Relaxed structures from a DFT study of a free-standing (111) film of 5 cation layers cut from monoclinic (P21/c) Hf0.5Zr0.5O2; Hf and Zr in alternate planes, in-plane lattice relaxed, with areas as cut, bare

They can include metastable forms, forms that only their symmetry keeps from distorting, and reference structures, such as a clean host or a free molecule. Many lattices were held, and may come from another functional. Learned potentials proposed many of the starting structures, and made any amorphous part.

A film (10 Hf, 40 O and 10 Zr atoms), relaxed in r2SCAN+rVV10 with the lattice free:
60
Lattice="7.1596 0.0809 0 -2.9973 6.6594 0 0 0 27.6" pbc="T T F"
O -1.064 6.074 6.979
O 1.804 5.402 7.249
O -0.326 1.293 7.292
O 3.435 2.119 7.506
Zr 1.607 1.102 7.936
Zr 5.117 0.741 7.986
Hf -0.074 4.847 8.204
Hf 3.178 4.147 8.269
O 1.284 3.25 8.611
O 5.219 4.135 8.627
O 0.217 6.615 9.133
O 3.177 6.002 9.236
O 5.366 1.689 9.803
O 1.096 1 10.016
O 3.235 3.513 10.224
O -0.105 4.407 10.426
Zr 5.222 3.475 10.757
Zr 1.382 2.95 10.87
Hf 6.399 0.307 11.011
Hf -0.404 6.47 11.138
O -2.271 5.476 11.476
O 1.571 6.453 11.645
O -0.438 2.178 11.879
O 2.447 1.579 12.1
O 1.784 3.953 12.646
O 4.63 3.311 12.858
O -0.365 5.691 13.127
O 3.468 6.698 13.296
Zr -2.211 5.165 13.742
Zr 1.604 5.702 13.68
Hf 6.126 2.104 13.938
Hf 2.785 2.567 13.882
O 4.253 1.131 14.318
O 0.942 2.025 14.458
O 3.1 4.483 14.784
O -1.179 3.765 14.977
O -1.843 6.14 15.527
O 1.003 5.532 15.762
O 6.165 1.346 15.936
O 2.83 2.271 16.14
Zr 0.968 1.259 16.483
Zr 4.331 0.844 16.601
Hf -0.812 4.765 16.751
Hf 2.506 4.326 16.866
O 0.665 3.34 17.198
O 4.504 4.278 17.374
O 2.472 0.046 17.623
O 2.416 6.12 17.798
O 4.571 1.792 18.387
O 0.358 1.102 18.51
O 2.522 3.694 18.95
O -0.731 4.495 19.021
Zr 4.552 3.655 19.371
Zr 0.67 2.877 19.461
Hf 5.623 0.4 19.601
Hf -1.025 6.601 19.653
O 4.293 5.732 20.122
O 0.901 6.413 20.283
O 5.93 2.368 20.384
O 1.71 1.659 20.621
